Relaxed structures from a DFT study of a vacancy of B next to interstitial H in BAs (F-43m)

They can include metastable forms and reference structures, such as a clean host or a free molecule. Learned potentials proposed many of the starting structures, and made any amorphous part.

A periodic cell (As128B127H, charge -1, net moment 1 μB), relaxed in HSEsol:
256
Lattice="-9.4922 9.4922 9.4922 9.4922 -9.4922 9.4922 9.4922 9.4922 -9.4922" pbc="T T T"
As 8.309 8.311 -8.305
B 9.491 7.12 -7.119
B 7.123 9.496 -7.116
As 5.934 8.309 -5.931
B 11.868 7.105 -4.757
B 7.12 7.121 -4.745
B 4.75 9.496 -4.742
As 5.93 5.932 -3.564
As 10.678 5.93 -3.562
As 3.56 8.311 -3.556
As 8.309 8.307 -3.555
As 5.939 10.68 -3.554
As 3.561 13.051 -3.557
B 14.238 2.373 -2.373
B 7.116 4.745 -2.376
B 11.865 4.744 -2.375
B 4.747 7.12 -2.374
B 9.495 7.117 -2.37
B 2.373 9.495 -2.37
B 7.128 9.497 -2.366
B 4.75 11.866 -2.371
B 2.372 14.234 -2.368
As 3.558 1.187 -1.189
As 8.302 1.189 -1.189
As 13.051 1.189 -1.187
As 1.189 3.558 -1.189
As 5.929 3.559 -1.189
As 10.677 3.559 -1.188
As 3.559 5.932 -1.188
As 8.303 5.93 -1.187
As 13.052 5.929 -1.188
As 1.186 8.306 -1.187
As 5.936 8.304 -1.185
As 3.561 10.679 -1.185
As 1.184 13.05 -1.184
B 0.003 0.003 0
B 4.743 0.003 -0.001
B 9.49 0.004 -0.002
B 14.239 0.004 0.001
B 2.373 2.372 0
B 7.116 2.374 -0.001
B 11.865 2.374 0
B 0.005 4.741 -0.001
B 4.74 4.742 0
B 9.49 4.744 0
B 2.373 7.119 0
B 7.109 7.106 0.004
B 11.865 7.113 0
B 4.748 9.492 0
B 9.482 9.468 0.022
B 2.373 11.864 0
As 3.559 -1.186 1.187
As 8.302 -1.181 1.186
As 13.052 -1.181 1.187
As 1.188 1.187 1.188
As 5.929 1.188 1.187
As 10.678 1.189 1.187
As 15.427 1.189 1.188
As -1.184 3.559 1.188
As 3.556 3.558 1.188
As 8.303 3.559 1.187
As 13.053 3.559 1.188
As 1.187 5.932 1.187
As 5.925 5.925 1.187
As 10.677 5.929 1.187
As 3.56 8.306 1.186
As 8.295 8.289 1.186
As 1.184 10.68 1.185
As 5.938 10.678 1.185
As 3.561 13.05 1.183
As 1.185 15.424 1.186
B 9.491 -2.363 2.373
B 14.239 -2.367 2.374
B 2.373 0 2.375
B 7.117 0.003 2.372
B 11.866 0.004 2.374
B 0.002 2.374 2.377
B 4.743 2.372 2.376
B 9.492 2.373 2.373
B 14.241 2.374 2.376
B -2.371 4.745 2.375
B 2.372 4.746 2.376
B 7.114 4.742 2.376
B 11.864 4.744 2.375
B -0.001 7.12 2.373
B 4.744 7.118 2.374
B 9.487 7.111 2.377
B 2.372 9.495 2.369
B 7.12 9.488 2.373
B -0.004 11.866 2.37
B 4.749 11.865 2.37
B 2.373 14.234 2.367
As 13.048 -3.549 3.559
As 1.188 -1.188 3.563
As 5.933 -1.186 3.559
As 10.678 -1.181 3.562
As -1.182 1.188 3.566
As 3.558 1.186 3.565
As 8.305 1.188 3.56
As 13.054 1.189 3.562
As -3.553 3.559 3.566
As 1.188 3.559 3.566
As 5.929 3.558 3.564
As 10.677 3.559 3.562
As -1.185 5.932 3.563
As 3.558 5.934 3.562
As 8.302 5.928 3.562
As 13.052 5.93 3.562
As 1.185 8.311 3.555
As 5.932 8.306 3.56
As 10.678 8.289 3.57
As -1.194 10.68 3.554
As 3.56 10.68 3.556
As 1.184 13.051 3.556
As -1.191 15.424 3.558
As 3.56 15.417 3.552
B 7.121 -2.375 4.744
B 11.867 -2.364 4.75
B 4.746 -0.004 4.747
B 9.492 0.003 4.747
B 7.118 2.369 4.747
B 11.865 2.374 4.749
B -4.744 4.745 4.748
B -2.375 7.121 4.744
B 2.37 7.129 4.741
B 7.117 7.117 4.748
B -0.004 9.496 4.742
B 4.745 9.495 4.744
B 9.491 9.488 4.744
B -2.384 11.868 4.736
B 2.372 11.866 4.743
B 7.119 11.861 4.746
B -0.003 14.237 4.743
B 4.749 14.234 4.741
B 0.007 0.004 4.754
B -2.363 2.376 4.756
B 2.374 2.374 4.755
B 0.004 4.748 4.754
B 4.741 4.745 4.752
B 9.489 4.742 4.75
B 11.861 7.106 4.755
As 5.936 -3.565 5.929
As 10.68 -3.558 5.929
As 3.56 -1.206 5.92
As 8.306 -1.186 5.932
As 5.928 1.188 5.937
As 10.677 1.188 5.935
As 3.553 3.564 5.945
As 8.3 3.558 5.936
As -3.556 5.932 5.934
As 1.189 5.944 5.932
As 5.929 5.934 5.935
As 10.677 5.925 5.939
As -1.189 8.309 5.931
As 3.559 8.312 5.929
As 8.305 8.306 5.932
As -3.565 10.68 5.925
As 1.184 10.681 5.929
As 5.932 10.68 5.933
As -1.194 13.052 5.926
As 3.56 13.051 5.93
As 1.198 1.185 5.95
As -1.166 3.557 5.953
B 7.124 -4.751 7.116
B 11.866 -4.746 7.116
B 4.75 -2.383 7.114
B 9.494 -2.375 7.118
B 2.392 -0.029 7.105
B 7.118 -0.004 7.119
B 4.74 2.369 7.125
B 9.489 2.372 7.122
B -2.365 4.748 7.124
B 7.113 4.745 7.124
B 2.365 4.764 7.124
B -4.746 7.12 7.118
B -0.002 7.125 7.118
B 4.746 7.13 7.118
B 9.49 7.118 7.121
B -2.378 9.496 7.115
B 2.371 9.496 7.117
B 7.12 9.495 7.119
B -4.749 11.866 7.115
B -0.004 11.866 7.115
B 0.039 2.38 7.158
As 8.309 -8.304 8.304
As 5.935 -5.934 8.305
As 8.313 -3.568 8.304
As 1.189 -1.189 8.31
As 5.945 -1.206 8.305
As 3.57 1.15 8.295
As -1.168 1.185 8.319
As 8.3 1.186 8.306
As -3.553 3.559 8.308
As 5.919 3.564 8.312
As -5.932 5.932 8.306
As -1.187 5.943 8.309
As 3.563 5.947 8.301
As 8.302 5.934 8.307
As -8.306 8.306 8.305
As -3.564 8.311 8.304
As 1.186 8.311 8.305
As 5.935 8.312 8.306
As 1.24 3.59 8.357
B 7.122 -7.119 9.493
B 4.748 -4.749 9.492
B 7.129 -2.387 9.489
B 4.76 -0.029 9.472
B 9.489 0 9.491
H 2.403 1.532 9.462
B -2.364 2.374 9.494
B 7.11 2.374 9.49
B -4.743 4.746 9.491
B 9.489 4.746 9.493
B 0.006 4.762 9.485
B 4.741 4.764 9.5
B -7.12 7.119 9.492
B -2.377 7.128 9.49
B 2.373 7.127 9.492
B 7.123 7.128 9.494
As 3.507 3.59 10.625
As 5.934 -3.562 10.679
As 3.555 -1.189 10.676
As 8.302 -1.188 10.677
As 1.186 1.167 10.679
As 5.914 1.185 10.666
As -1.173 3.563 10.674
As 8.299 3.559 10.676
As -3.557 5.934 10.677
As 1.182 5.946 10.682
As 5.933 5.944 10.675
B 4.707 2.38 11.826
B 4.743 -2.376 11.862
B 2.35 -0.024 11.875
B 7.11 0.004 11.858
B 0.004 2.365 11.86
B -2.367 4.744 11.86
B 7.111 4.748 11.86
B 2.38 4.762 11.859
B -4.745 7.118 11.863
As 5.928 -1.185 13.047
As -1.184 1.188 13.048
As 3.546 1.185 13.033
As -3.555 3.558 13.048
As 1.191 3.563 13.038
As 5.911 3.557 13.03
As -1.184 5.934 13.048
B 4.738 0.004 14.229
B 2.371 2.374 14.229
B 0.005 4.744 14.232
B 4.741 4.748 14.23
As 3.558 -1.188 15.421
As 1.187 1.186 15.419
As -1.183 3.558 15.419
As 3.557 3.559 15.418
B 2.372 0 16.608
B 0.003 2.372 16.608

A periodic cell (As128B127H, charge -2), relaxed in HSEsol:
256
Lattice="-9.4922 9.4922 9.4922 9.4922 -9.4922 9.4922 9.4922 9.4922 -9.4922" pbc="T T T"
As 8.234 8.235 -8.235
B 9.489 7.099 -7.098
B 7.099 9.492 -7.1
As 8.307 5.918 -5.918
As 5.918 8.308 -5.919
B 4.74 4.741 -4.741
B 9.489 4.736 -4.736
B 7.115 7.116 -4.742
B 4.736 9.49 -4.736
As 3.552 3.553 -3.553
As 8.304 3.554 -3.553
As 13.051 3.561 -3.56
As 5.929 5.93 -3.556
As 10.678 5.934 -3.561
As 3.553 8.305 -3.553
As 8.306 8.307 -3.562
As 5.933 10.679 -3.561
As 3.56 13.052 -3.56
B 4.737 2.364 -2.364
B 9.491 2.369 -2.369
B 14.239 2.377 -2.377
B 2.363 4.738 -2.364
B 7.116 4.743 -2.368
B 11.863 4.749 -2.374
B 4.741 7.117 -2.369
B 9.49 7.119 -2.373
B 2.369 9.492 -2.369
B 7.118 9.491 -2.373
B 4.748 11.864 -2.374
B 2.376 14.24 -2.376
As 3.538 1.181 -1.18
As 8.303 1.185 -1.185
As 13.056 1.188 -1.188
As 17.826 1.153 -1.153
As 1.179 3.539 -1.18
As 5.926 3.558 -1.183
As 10.678 3.56 -1.186
As 3.557 5.927 -1.183
As 8.304 5.933 -1.186
As 1.184 8.304 -1.185
As 5.932 8.305 -1.186
As 3.559 10.68 -1.186
As 1.187 13.057 -1.188
As 1.152 17.828 -1.153
B 4.737 0 0
B 9.491 0 0
B 14.242 0 0
B 2.366 2.367 0.031
B 7.116 2.372 0.002
B 11.866 2.373 -0.001
B -0.001 4.738 0
B 9.492 4.746 0.001
B 4.751 4.752 0.009
B 2.371 7.117 0.002
B 7.122 7.123 0.003
B -0.001 9.492 0
B 4.745 9.493 0.001
B 2.371 11.867 -0.001
B -0.001 14.243 0
H -0.372 18.594 0.383
As 3.541 -1.181 1.182
As 8.303 -1.184 1.185
As 13.053 -1.185 1.186
As 1.152 1.154 1.157
As 5.926 1.186 1.186
As 10.679 1.185 1.184
As 15.435 1.193 1.174
As -1.182 3.543 1.182
As 3.559 3.56 1.182
As 8.304 3.559 1.187
As 13.054 3.561 1.184
As 1.185 5.927 1.186
As 5.936 5.937 1.187
As 10.678 5.934 1.188
As -1.185 8.304 1.185
As 3.558 8.305 1.187
As 8.307 8.308 1.189
As 1.184 10.68 1.184
As 5.933 10.679 1.187
As -1.187 13.054 1.186
As 3.56 13.055 1.184
As 1.191 15.437 1.174
B 4.739 -2.364 2.365
B 9.489 -2.369 2.37
B 14.234 -2.376 2.376
B 2.376 0.036 2.372
B 7.116 0.002 2.372
B 11.865 -0.001 2.373
B 0.034 2.377 2.372
B 4.744 2.376 2.376
B 9.493 2.369 2.369
B 14.242 2.369 2.367
B -2.365 4.74 2.365
B 2.375 4.745 2.376
B 7.121 4.749 2.376
B 11.867 4.744 2.371
B 0.001 7.117 2.372
B 4.748 7.122 2.376
B 9.493 7.12 2.376
B -2.37 9.49 2.37
B 2.368 9.494 2.369
B 7.119 9.494 2.376
B -0.002 11.866 2.373
B 4.743 11.868 2.371
B -2.377 14.234 2.377
B 2.368 14.243 2.367
As 1.191 -1.174 3.548
As -1.175 1.193 3.548
As 3.556 -3.554 3.555
As 8.304 -3.555 3.556
As 13.048 -3.562 3.563
As 5.928 -1.184 3.559
As 10.677 -1.187 3.56
As 3.565 1.182 3.565
As 8.304 1.187 3.559
As 13.053 1.187 3.558
As -3.555 3.558 3.555
As 1.181 3.566 3.565
As 5.932 3.561 3.56
As 10.678 3.554 3.553
As -1.185 5.93 3.559
As 3.56 5.933 3.56
As 8.307 5.934 3.563
As -3.556 8.306 3.556
As 1.186 8.305 3.559
As 5.932 8.308 3.563
As -1.188 10.678 3.56
As 3.553 10.679 3.553
As -3.564 13.048 3.563
As 1.186 13.054 3.558
B 4.742 -4.742 4.743
B 9.483 -4.74 4.741
B 2.368 -2.367 4.742
B 7.116 -2.37 4.743
B 11.86 -2.375 4.75
B -0.001 0 4.742
B 9.491 0 4.747
B -2.368 2.369 4.742
B 2.376 2.377 4.745
B 7.121 2.375 4.749
B 11.866 2.372 4.744
B -4.743 4.743 4.743
B 4.749 4.75 4.749
B 9.5 4.738 4.737
B -2.371 7.117 4.744
B 2.374 7.122 4.749
B -4.741 9.484 4.741
B -0.001 9.492 4.747
B 4.736 9.501 4.737
B 2.371 11.867 4.744
B 4.755 0.009 4.755
B 0.008 4.756 4.755
B 7.127 7.128 4.752
B -2.376 11.861 4.75
As 8.31 -5.932 5.933
As 5.932 -3.559 5.932
As 10.675 -3.565 5.935
As 3.56 -1.183 5.93
As 8.305 -1.187 5.934
As 1.187 1.188 5.928
As 5.939 1.187 5.939
As 10.678 1.187 5.933
As -1.184 3.561 5.93
As 3.56 3.561 5.933
As 8.308 3.563 5.931
As -3.56 5.933 5.932
As 1.186 5.94 5.939
As 5.937 5.938 5.935
As 10.673 5.928 5.926
As -5.933 8.311 5.933
As -1.188 8.306 5.934
As 3.562 8.309 5.931
As -3.566 10.676 5.935
As 1.186 10.679 5.933
As 5.926 10.675 5.926
As 8.31 8.311 5.95
B 9.46 -7.125 7.126
B 7.115 -4.747 7.116
B 4.743 -2.37 7.117
B 9.489 -2.375 7.12
B 2.371 0.002 7.117
B 7.123 0.002 7.124
B 0 2.373 7.117
B 4.747 2.375 7.121
B 9.493 2.375 7.12
B -2.372 4.744 7.117
B 2.374 4.749 7.121
B 7.124 4.751 7.124
B -4.748 7.117 7.116
B 0.001 7.124 7.124
B 4.75 7.125 7.124
B 9.526 7.121 7.116
B -7.126 9.462 7.125
B -2.376 9.491 7.12
B 2.374 9.494 7.12
B 7.119 9.528 7.115
As 5.926 -5.925 8.31
As 3.553 -3.552 8.306
As 8.305 -3.566 8.306
As 1.184 -1.184 8.305
As 5.933 -1.187 8.306
As -1.185 1.185 8.305
As 3.559 1.187 8.305
As 8.307 1.188 8.308
As -3.554 3.554 8.306
As 1.186 3.56 8.305
As 5.933 3.561 8.306
As -5.927 5.928 8.311
As -1.188 5.934 8.306
As 3.56 5.934 8.306
As 8.318 5.944 8.3
As -3.567 8.306 8.307
As 1.186 8.308 8.308
As 5.943 8.319 8.3
B 7.119 -7.115 9.457
B 4.736 -4.736 9.484
B 2.368 -2.368 9.491
B 7.119 -2.375 9.491
B -0.001 0.001 9.493
B 4.745 0 9.492
B -2.369 2.369 9.491
B 2.369 2.37 9.493
B 7.118 2.374 9.494
B -4.737 4.738 9.484
B -0.001 4.746 9.492
B 4.735 4.737 9.494
B -7.117 7.121 9.457
B -2.376 7.12 9.491
B 2.373 7.119 9.494
B 7.098 7.099 9.493
As 5.932 -3.563 10.677
As 3.558 -1.186 10.68
As 1.184 1.185 10.681
As 5.932 1.186 10.68
As -1.188 3.559 10.68
As 3.553 3.554 10.68
As -3.564 5.934 10.677
As 1.185 5.933 10.679
As 5.918 5.919 10.677
B 4.748 -2.375 11.863
B 2.371 -0.002 11.868
B -0.003 2.372 11.868
B 4.741 2.369 11.868
B -2.376 4.749 11.863
B 2.368 4.743 11.868
As 3.559 -3.559 13.052
As 1.185 -1.186 13.058
As -1.187 1.186 13.058
As 3.557 1.184 13.058
As -3.561 3.561 13.052
As 1.183 3.558 13.057
B 2.375 -2.376 14.24
B -0.001 0.001 14.246
B -2.377 2.377 14.239
B 2.363 2.364 14.247
As 1.179 1.181 15.446
